Relaxed crystal structures

Hg3MnS4 (R3m), relaxed in HSE06:
{"group": "R3m", "cell": {"a": 4.143, "c": 40.437}, "sites": [["Hg", "3a", 0, 0, 0], ["Hg", "3a", 0, 0, 0.2477], ["Hg", "3a", 0, 0, 0.4957], ["Mn", "3a", 0, 0, 0.7465], ["S", "3a", 0, 0, 0.0633], ["S", "3a", 0, 0, 0.3108], ["S", "3a", 0, 0, 0.5588], ["S", "3a", 0, 0, 0.8067]]}

Na2MnTiS4 (P2/m), relaxed in HSE06:
{"group": "P2/m", "cell": {"a": 6.404, "b": 3.632, "c": 6.862, "beta": 107.88}, "sites": [["Na", "1a", 0, 0, 0], ["Na", "1e", 0.5, 0.5, 0], ["Mn", "1f", 0, 0.5, 0.5], ["Ti", "1g", 0.5, 0, 0.5], ["S", "2m", 0.2531, 0, 0.7068], ["S", "2n", 0.2791, 0.5, 0.2897]]}

Na2MnGeS4 (I-4), relaxed in HSE06:
{"group": "I-4", "cell": {"a": 6.335, "c": 9.625}, "sites": [["Na", "2a", 0, 0, 0], ["Na", "2c", 0, 0.5, 0.25], ["Mn", "2b", 0, 0, 0.5], ["Ge", "2d", 0, 0.5, 0.75], ["S", "8g", 0.1889, 0.2729, 0.6258]]}

Cu2MnGeS4 (Pmn21), relaxed in HSE06:
{"group": "Pmn2_1", "cell": {"a": 7.64, "b": 6.535, "c": 6.252}, "sites": [["Cu", "4b", 0.2489, 0.175, 0], ["Mn", "2a", 0, 0.3412, 0.4922], ["Ge", "2a", 0, 0.6742, 0.9934], ["S", "2a", 0, 0.3495, 0.8835], ["S", "2a", 0, 0.687, 0.3509], ["S", "4b", 0.2357, 0.8384, 0.8701]]}

Zn3MnS4 (P3m1), relaxed in HSEsol:
{"group": "P3m1", "cell": {"a": 3.821, "c": 12.576}, "sites": [["Zn", "1a", 0, 0, 0], ["Zn", "1a", 0, 0, 0.4907], ["Zn", "1b", "1/3", "2/3", 0.2454], ["Mn", "1b", "1/3", "2/3", 0.7443], ["S", "1a", 0, 0, 0.3058], ["S", "1a", 0, 0, 0.8149], ["S", "1b", "1/3", "2/3", 0.0602], ["S", "1b", "1/3", "2/3", 0.5524]]}

Na2MnSnS4 (I-4), relaxed in HSE06:
{"group": "I-4", "cell": {"a": 6.366, "c": 10.249}, "sites": [["Na", "2a", 0, 0, 0], ["Na", "2c", 0, 0.5, 0.25], ["Mn", "2b", 0, 0, 0.5], ["Sn", "2d", 0, 0.5, 0.75], ["S", "8g", 0.2018, 0.258, 0.6221]]}

Li2MnSiS4 (I-4), relaxed in HSE06:
{"group": "I-4", "cell": {"a": 5.575, "c": 10.384}, "sites": [["Li", "2a", 0, 0, 0], ["Li", "2c", 0, 0.5, 0.25], ["Mn", "2b", 0, 0, 0.5], ["Si", "2d", 0, 0.5, 0.75], ["S", "8g", 0.2243, 0.279, 0.6334]]}

Ag2MnGeS4 (I-4), relaxed in HSE06:
{"group": "I-4", "cell": {"a": 5.764, "c": 10.832}, "sites": [["Ag", "2a", 0, 0, 0], ["Ag", "2c", 0, 0.5, 0.25], ["Mn", "2b", 0, 0, 0.5], ["Ge", "2d", 0, 0.5, 0.75], ["S", "8g", 0.214, 0.268, 0.6312]]}

Ag2MnSnS4 (Pmn21), relaxed in HSE06:
{"group": "Pmn2_1", "cell": {"a": 7.962, "b": 7.2, "c": 6.704}, "sites": [["Ag", "4b", 0.2527, 0.171, 0], ["Mn", "2a", 0, 0.6562, 0.0149], ["Sn", "2a", 0, 0.3363, 0.5111], ["S", "2a", 0, 0.3446, 0.1524], ["S", "2a", 0, 0.6434, 0.6499], ["S", "4b", 0.2523, 0.8293, 0.119]]}

Cd3MnS4 (P-43m), relaxed in HSE06:
{"group": "P-43m", "cell": {"a": 5.824}, "sites": [["Cd", "3c", 0, 0.5, 0.5], ["Mn", "1a", 0, 0, 0], ["S", "4e", 0.2429, 0.2429, 0.2429]]}

Mg3MnS4 (P-43m), relaxed in HSE06:
{"group": "P-43m", "cell": {"a": 5.656}, "sites": [["Mg", "3c", 0, 0.5, 0.5], ["Mn", "1a", 0, 0, 0], ["S", "4e", 0.2496, 0.2496, 0.2496]]}
